Relaxed structures from a DFT study of Co(cyclo[C(CHCH3)CHCHCHCH])(EtCp) adsorbed on Al/Co-terminated CoAl(110)

They can include metastable forms and reference structures, such as a clean host or a free molecule. Learned potentials proposed many of the starting structures, and made any amorphous part.

A slab (Al56C14Co57H17), relaxed in rev-vdW-DF2 with the first 56 atoms held:
144
Lattice="13.9062 0 0 -4.6354 11.472 0 0 0 25" pbc="T T F"
Al 0 0 6
Al 6.953 0 6
Co 4.635 0.819 6
Co 11.589 0.819 6
Al 2.318 1.639 6
Al 9.271 1.639 6
Co 0 2.458 6
Co 6.953 2.458 6
Al 4.635 3.278 6
Al 11.589 3.278 6
Co 2.318 4.097 6
Co 9.271 4.097 6
Al 0 4.917 6
Al 6.953 4.917 6
Co -2.318 5.736 6
Co 4.635 5.736 6
Al 2.318 6.555 6
Al 9.271 6.555 6
Co 0 7.375 6
Co 6.953 7.375 6
Al -2.318 8.194 6
Al 4.635 8.194 6
Co 2.318 9.014 6
Co 9.271 9.014 6
Al 0 9.833 6
Al 6.953 9.833 6
Co -2.318 10.653 6
Co 4.635 10.653 6
Al 3.477 0 8.007
Al 10.43 0 8.007
Co 1.159 0.819 8.007
Co 8.112 0.819 8.007
Al 5.794 1.639 8.007
Al 12.747 1.639 8.007
Co 3.477 2.458 8.007
Co 10.43 2.458 8.007
Al 1.159 3.278 8.007
Al 8.112 3.278 8.007
Co -1.159 4.097 8.007
Co 5.794 4.097 8.007
Al 3.477 4.917 8.007
Al 10.43 4.917 8.007
Co 1.159 5.736 8.007
Co 8.112 5.736 8.007
Al -1.159 6.555 8.007
Al 5.794 6.555 8.007
Co 3.477 7.375 8.007
Co 10.43 7.375 8.007
Al 1.159 8.194 8.007
Al 8.112 8.194 8.007
Co -1.159 9.014 8.007
Co 5.794 9.014 8.007
Al -3.477 9.833 8.007
Al 3.477 9.833 8.007
Co 1.159 10.653 8.007
Co 8.112 10.653 8.007
Al 6.95 0.01 10.012
Co 4.63 0.8 10.029
Co 11.604 0.8 9.994
Al 9.272 1.64 10.003
Co 0.004 2.438 10.002
Co 6.954 2.46 9.987
Al 4.636 3.288 9.996
Al 11.575 3.284 10.002
Co 2.318 4.088 9.978
Co 9.264 4.099 9.988
Al -0.003 4.915 9.985
Al 6.955 4.923 10.014
Co 4.643 5.736 9.988
Co 11.585 5.74 9.977
Al 2.328 6.542 9.998
Al 9.266 6.552 9.994
Co -0.009 7.399 10.005
Co 6.953 7.378 9.99
Al -2.305 8.199 10.048
Al 4.639 8.19 9.996
Co 2.308 9.036 10.004
Co 9.282 9.022 10.005
Al 6.949 9.824 10.015
Co 4.63 10.655 9.985
Al 2.304 1.628 10.054
Al 0.001 9.846 10.079
Co -2.31 10.648 10.055
Al -4.617 11.469 10.051
Co 8.109 0.84 11.929
Co 3.489 2.535 11.922
Co 10.406 2.453 11.924
Co -1.149 4.113 11.911
Co 5.783 4.123 11.935
Co 1.14 5.703 11.903
Co 8.124 5.751 11.94
Co 10.396 7.304 11.915
Co 3.496 7.38 11.913
Co 5.771 9.004 11.929
Al 12.705 1.717 12.037
Al 1.202 8.103 12.007
Co 8.104 10.649 11.998
Al 10.418 0.002 12.072
Co 1.079 0.783 12.144
Al 5.778 1.715 12.054
Al 1.155 3.289 12.056
Al 8.102 3.307 12.116
Al 10.432 4.882 12.133
Al 3.469 4.955 12.127
Al -1.171 6.521 12.057
Al 5.803 6.558 12.14
Al 8.092 8.192 12.097
Al -3.509 9.722 12.13
Al 3.496 9.809 12.066
Co 1.228 10.738 12.13
Al 3.485 0.116 12.172
Co -1.085 9.028 12.154
C 13.622 0.633 13.784
C 0.205 9.025 13.775
C 8.493 10.69 13.939
C 0.66 10.417 14.045
Co -2.364 10.611 13.987
H 12.852 1.381 14.093
H 0.954 8.252 14.077
C 2.055 10.735 14.071
H 2.697 9.854 14.268
H 2.055 2.624 14.438
H 7.523 10.579 14.449
H 8.171 0.823 14.466
C -1.081 8.876 14.491
C 0.952 0.763 14.634
H -1.515 7.899 14.708
C 9.598 10.015 14.701
C 7.187 0.477 14.83
H 6.496 1.329 14.758
C -0.431 11.061 14.826
H -0.296 3.336 14.965
H 9.477 8.994 15.073
C 1.476 2.066 15.194
H 4.347 0.558 15.308
C -1.201 9.989 15.399
C -3.607 11.035 15.42
C 0.371 2.966 15.761
H 7.304 0.223 15.9
H 2.201 1.82 15.99
H 0.81 3.848 16.249
H -1.596 9.92 16.411
H -3.231 11.004 16.443
H -0.242 2.43 16.504

A slab (Al56C14Co57H17, net moment 1.8 μB), relaxed in rev-vdW-DF2 with the first 56 atoms held:
144
Lattice="13.9062 0 0 -4.6354 11.472 0 0 0 25" pbc="T T F"
Al 0 0 6
Al 6.953 0 6
Co 4.635 0.819 6
Co 11.589 0.819 6
Al 2.318 1.639 6
Al 9.271 1.639 6
Co 0 2.458 6
Co 6.953 2.458 6
Al 4.635 3.278 6
Al 11.589 3.278 6
Co 2.318 4.097 6
Co 9.271 4.097 6
Al 0 4.917 6
Al 6.953 4.917 6
Co -2.318 5.736 6
Co 4.635 5.736 6
Al 2.318 6.555 6
Al 9.271 6.555 6
Co 0 7.375 6
Co 6.953 7.375 6
Al -2.318 8.194 6
Al 4.635 8.194 6
Co 2.318 9.014 6
Co 9.271 9.014 6
Al 0 9.833 6
Al 6.953 9.833 6
Co -2.318 10.653 6
Co 4.635 10.653 6
Al 3.477 0 8.007
Al 10.43 0 8.007
Co 1.159 0.819 8.007
Co 8.112 0.819 8.007
Al 5.794 1.639 8.007
Al 12.747 1.639 8.007
Co 3.477 2.458 8.007
Co 10.43 2.458 8.007
Al 1.159 3.278 8.007
Al 8.112 3.278 8.007
Co -1.159 4.097 8.007
Co 5.794 4.097 8.007
Al 3.477 4.917 8.007
Al 10.43 4.917 8.007
Co 1.159 5.736 8.007
Co 8.112 5.736 8.007
Al -1.159 6.555 8.007
Al 5.794 6.555 8.007
Co 3.477 7.375 8.007
Co 10.43 7.375 8.007
Al 1.159 8.194 8.007
Al 8.112 8.194 8.007
Co -1.159 9.014 8.007
Co 5.794 9.014 8.007
Al -3.477 9.833 8.007
Al 3.477 9.833 8.007
Co 1.159 10.653 8.007
Co 8.112 10.653 8.007
Co 4.638 0.818 9.994
Co 11.574 0.833 9.991
Al 2.332 1.638 9.998
Al 9.26 1.637 10.015
Co 0.004 2.48 9.992
Co 6.953 2.454 9.994
Al 4.64 3.275 10.02
Al 11.589 3.284 10.022
Co 2.327 4.104 9.982
Co 9.279 4.097 10.022
Al 0.01 4.926 10.023
Al 6.957 4.915 10.011
Co 4.637 5.728 9.992
Co 11.592 5.722 10.029
Al 2.323 6.559 10.007
Al 9.269 6.56 10.043
Co 0.001 7.376 9.992
Co 6.954 7.367 9.997
Al -2.326 8.189 10.025
Al 4.628 8.187 10.008
Co 2.315 9.012 9.993
Co 9.265 9.025 10.017
Al -0.001 9.831 10.02
Al 6.954 9.838 10.024
Co -2.313 10.645 9.993
Co 4.622 10.644 9.975
Al -4.633 11.464 10.02
Al 2.31 11.466 10.007
Co 1.21 0.832 11.911
Co 8.088 0.79 11.928
Co 3.475 2.445 11.94
Co 5.816 4.098 11.941
Co 1.198 5.758 11.933
Co 3.468 7.367 11.941
Co -1.17 9.001 11.947
Co 5.774 8.991 11.923
Co 1.165 10.657 11.94
Al 12.796 1.593 11.967
Co 10.448 2.454 11.989
Co -1.157 4.087 12.02
Co 8.099 5.734 12.021
Co 10.405 7.383 12.024
Co 8.087 10.683 12.019
Al 5.766 11.434 12.014
Al 5.788 1.639 12.138
Al 1.196 3.29 12.057
Al 8.118 3.27 12.093
Al 3.495 4.905 12.133
Al 10.42 4.944 12.147
Al -1.154 6.56 12.08
Al 5.772 6.552 12.103
Al 1.158 8.207 12.134
Al 8.097 8.208 12.088
Al 3.467 9.815 12.14
Al -3.478 9.854 12.12
Al -1.141 11.459 12.139
C 11.551 2.148 13.779
C -1.204 3.118 13.831
C 10.315 2.926 13.929
C -1.74 4.458 13.931
C 11.798 0.678 13.976
Co 9.382 6.054 14.069
H 10.82 0.198 14.179
C 10.681 4.372 14.287
H -0.289 2.833 14.361
H 7.432 8.259 14.396
H 9.469 2.482 14.467
H -1.163 5.219 14.465
H -0.102 0.603 14.858
C 8.112 7.557 14.883
H 10.026 8.726 15.03
C 12.78 0.266 15.069
H -1.451 7.562 15.153
H 8.175 10.644 15.16
H 6.776 5.79 15.276
C 9.465 7.826 15.269
H 10.632 4.449 15.38
C 7.74 6.278 15.398
H 12.465 0.684 16.045
C 9.938 6.73 16.036
C 8.861 5.771 16.098
C -1.6 7.637 16.242
H -1.904 8.672 16.458
H 8.901 4.806 16.603
H -2.249 5.606 16.645
C -2.643 6.634 16.732
H -0.632 7.467 16.733
H 11.09 6.78 17.815

A slab (Al56C14Co57H17), relaxed in rev-vdW-DF2 with the first 56 atoms held:
144
Lattice="13.9062 0 0 -4.6354 11.472 0 0 0 25" pbc="T T F"
Al 0 0 6
Al 6.953 0 6
Co 4.635 0.819 6
Co 11.589 0.819 6
Al 2.318 1.639 6
Al 9.271 1.639 6
Co 0 2.458 6
Co 6.953 2.458 6
Al 4.635 3.278 6
Al 11.589 3.278 6
Co 2.318 4.097 6
Co 9.271 4.097 6
Al 0 4.917 6
Al 6.953 4.917 6
Co -2.318 5.736 6
Co 4.635 5.736 6
Al 2.318 6.555 6
Al 9.271 6.555 6
Co 0 7.375 6
Co 6.953 7.375 6
Al -2.318 8.194 6
Al 4.635 8.194 6
Co 2.318 9.014 6
Co 9.271 9.014 6
Al 0 9.833 6
Al 6.953 9.833 6
Co -2.318 10.653 6
Co 4.635 10.653 6
Al 3.477 0 8.007
Al 10.43 0 8.007
Co 1.159 0.819 8.007
Co 8.112 0.819 8.007
Al 5.794 1.639 8.007
Al 12.747 1.639 8.007
Co 3.477 2.458 8.007
Co 10.43 2.458 8.007
Al 1.159 3.278 8.007
Al 8.112 3.278 8.007
Co -1.159 4.097 8.007
Co 5.794 4.097 8.007
Al 3.477 4.917 8.007
Al 10.43 4.917 8.007
Co 1.159 5.736 8.007
Co 8.112 5.736 8.007
Al -1.159 6.555 8.007
Al 5.794 6.555 8.007
Co 3.477 7.375 8.007
Co 10.43 7.375 8.007
Al 1.159 8.194 8.007
Al 8.112 8.194 8.007
Co -1.159 9.014 8.007
Co 5.794 9.014 8.007
Al -3.477 9.833 8.007
Al 3.477 9.833 8.007
Co 1.159 10.653 8.007
Co 8.112 10.653 8.007
Al 0.002 -0.001 10.019
Co 4.651 0.809 10.03
Co 11.584 0.824 9.993
Al 2.326 1.637 10.025
Al 9.267 1.645 10.025
Co 6.959 2.444 10.018
Co -0.002 2.45 9.989
Al 4.634 3.276 10.032
Al 11.588 3.279 10.015
Co 2.31 4.082 9.98
Co 9.272 4.101 9.99
Al -0.01 4.914 10.007
Al 6.946 4.917 10.03
Co -2.32 5.738 9.99
Co 4.644 5.727 9.982
Al 2.311 6.552 9.995
Al 9.273 6.561 10.012
Co -0.01 7.378 9.983
Co 6.963 7.376 9.987
Al -2.322 8.197 10.015
Al 4.641 8.187 9.996
Co 2.305 9.034 9.992
Co 9.272 9.019 9.996
Al 0 9.838 10.027
Al 6.956 9.832 10.01
Co -2.313 10.656 10.004
Co 4.627 10.671 10.003
Al 6.96 0.011 10.055
Co 1.168 0.814 11.947
Co 10.43 2.47 11.938
Co -1.162 4.096 11.94
Co 1.144 5.719 11.922
Co 8.125 5.764 11.945
Co 3.478 7.352 11.904
Co 10.425 7.385 11.943
Co -1.169 9.01 11.935
Co 5.785 9.012 11.924
Co 8.104 10.657 11.943
Co 3.477 2.485 12.005
Co 5.742 4.116 12.011
Al 3.446 4.931 12.028
Al 3.48 9.759 12.027
Al 3.491 0.04 12.139
Co 8.145 0.876 12.126
Al 12.752 1.636 12.118
Al 5.788 1.724 12.128
Al 1.143 3.268 12.085
Al 8.085 3.344 12.056
Al 10.436 4.934 12.118
Al -1.166 6.552 12.128
Al 5.806 6.573 12.088
Al 1.162 8.147 12.052
Al 8.107 8.211 12.137
Al -3.483 9.837 12.134
Co 1.159 10.667 12.063
Al 5.8 11.443 12.082
C 2.164 10.737 13.821
C 7.41 0.608 14.024
C 8.827 0.789 14.115
C 0.725 10.875 14.065
H 2.713 9.872 14.241
Co 4.814 2.685 14.284
H 4.743 11.33 14.337
H 4.421 5.697 14.354
H 0.157 10.023 14.446
H 2.205 4.159 14.478
H 10.43 2.205 14.553
C 6.396 1.446 14.744
H 8.8 2.884 14.736
C 5.171 0.693 14.812
C 9.399 1.971 14.869
C 4.342 4.742 14.867
C 3.157 3.938 14.953
H 7.194 4.981 15.032
H 6.819 2 15.583
H 4.568 0.598 15.716
C 5.338 4.191 15.725
C 3.41 2.88 15.854
H 9.433 1.743 15.952
C 6.687 4.784 15.994
H 2.711 2.094 16.128
H 6.025 6.85 16.229
C 4.742 3.051 16.345
H 7.308 4.058 16.544
C 6.595 6.094 16.79
H 7.598 6.502 16.98
H 5.242 2.396 17.057
H 6.094 5.94 17.757

A slab (Al56C14Co57H17), relaxed in rev-vdW-DF2 with the first 56 atoms held:
144
Lattice="13.9062 0 0 -4.6354 11.472 0 0 0 25" pbc="T T F"
Al 0 0 6
Al 6.953 0 6
Co 4.635 0.819 6
Co 11.589 0.819 6
Al 2.318 1.639 6
Al 9.271 1.639 6
Co 0 2.458 6
Co 6.953 2.458 6
Al 4.635 3.278 6
Al 11.589 3.278 6
Co 2.318 4.097 6
Co 9.271 4.097 6
Al 0 4.917 6
Al 6.953 4.917 6
Co -2.318 5.736 6
Co 4.635 5.736 6
Al 2.318 6.555 6
Al 9.271 6.555 6
Co 0 7.375 6
Co 6.953 7.375 6
Al -2.318 8.194 6
Al 4.635 8.194 6
Co 2.318 9.014 6
Co 9.271 9.014 6
Al 0 9.833 6
Al 6.953 9.833 6
Co -2.318 10.653 6
Co 4.635 10.653 6
Al 3.477 0 8.007
Al 10.43 0 8.007
Co 1.159 0.819 8.007
Co 8.112 0.819 8.007
Al 5.794 1.639 8.007
Al 12.747 1.639 8.007
Co 3.477 2.458 8.007
Co 10.43 2.458 8.007
Al 1.159 3.278 8.007
Al 8.112 3.278 8.007
Co -1.159 4.097 8.007
Co 5.794 4.097 8.007
Al 3.477 4.917 8.007
Al 10.43 4.917 8.007
Co 1.159 5.736 8.007
Co 8.112 5.736 8.007
Al -1.159 6.555 8.007
Al 5.794 6.555 8.007
Co 3.477 7.375 8.007
Co 10.43 7.375 8.007
Al 1.159 8.194 8.007
Al 8.112 8.194 8.007
Co -1.159 9.014 8.007
Co 5.794 9.014 8.007
Al -3.477 9.833 8.007
Al 3.477 9.833 8.007
Co 1.159 10.653 8.007
Co 8.112 10.653 8.007
Al 6.949 0.007 10.021
Co 4.633 0.799 10.031
Co 11.587 0.8 9.988
Al 2.311 1.63 10.048
Al 9.265 1.641 10.005
Co 0.004 2.442 9.992
Co 6.953 2.458 9.988
Al 4.636 3.286 10.002
Al 11.571 3.29 9.996
Co 2.319 4.084 9.982
Co 9.264 4.099 9.989
Al -0.003 4.914 9.982
Al 6.955 4.921 10.012
Co 4.647 5.734 9.987
Co 11.581 5.747 9.977
Al 2.334 6.536 9.998
Al 9.268 6.554 10.003
Co -0.012 7.399 10.01
Co 6.956 7.379 9.99
Al 4.645 8.19 9.992
Co 2.312 9.036 9.999
Co 9.27 9.027 10.017
Al 6.953 9.829 10.02
Co 4.632 10.654 9.984
Al -4.631 11.468 10.028
Al -2.306 8.197 10.052
Al 0.004 9.844 10.092
Co -2.307 10.648 10.059
Co 8.112 0.834 11.935
Co 3.488 2.527 11.934
Co 10.404 2.456 11.924
Co -1.15 4.114 11.902
Co 5.792 4.12 11.937
Co 1.14 5.687 11.904
Co 8.125 5.736 11.939
Co 10.403 7.321 11.938
Co 3.518 7.38 11.909
Co 5.783 8.998 11.927
Al 12.687 1.728 11.982
Al 1.232 8.094 11.975
Co 8.13 10.667 12.05
Al 10.414 0.006 12.081
Co 1.091 0.762 12.097
Al 5.784 1.711 12.061
Al 1.151 3.268 12.065
Al 8.104 3.299 12.12
Al 10.432 4.886 12.138
Al 3.476 4.952 12.13
Al -1.171 6.51 12.051
Al 5.81 6.551 12.143
Al 8.098 8.169 12.098
Al -3.464 9.739 12.083
Al 3.507 9.809 12.063
Al 3.494 0.097 12.155
Co -1.098 9.009 12.242
Co 1.227 10.735 12.169
H 7.839 10.954 13.599
C 9.08 11.094 13.727
C 0.317 8.939 13.78
C 0.27 1.023 13.911
H 1.107 8.186 14.011
H -0.529 1.78 14.098
C 0.669 10.341 14.103
Co -2.369 10.773 14.063
C 2.033 10.762 14.122
H 2.744 9.932 14.296
C -0.969 8.651 14.395
H 8.05 0.925 14.547
H -1.308 7.638 14.614
H 2.672 2.571 14.726
H 6.343 1.343 14.797
C 9.641 10.308 14.821
C 7.079 0.529 14.889
C -0.474 10.884 14.886
C 1.303 0.954 14.973
H 9.365 9.276 15.037
H 0.451 3.645 15.175
C -1.275 9.746 15.292
H 4.299 0.302 15.503
C 2.019 2.152 15.516
C -3.504 11.18 15.655
H 7.182 0.284 15.963
C 1.056 3.245 16.005
H 2.683 1.841 16.34
H -1.69 9.564 16.283
H 1.618 4.087 16.434
H -3.114 10.954 16.646
H 0.369 2.858 16.773
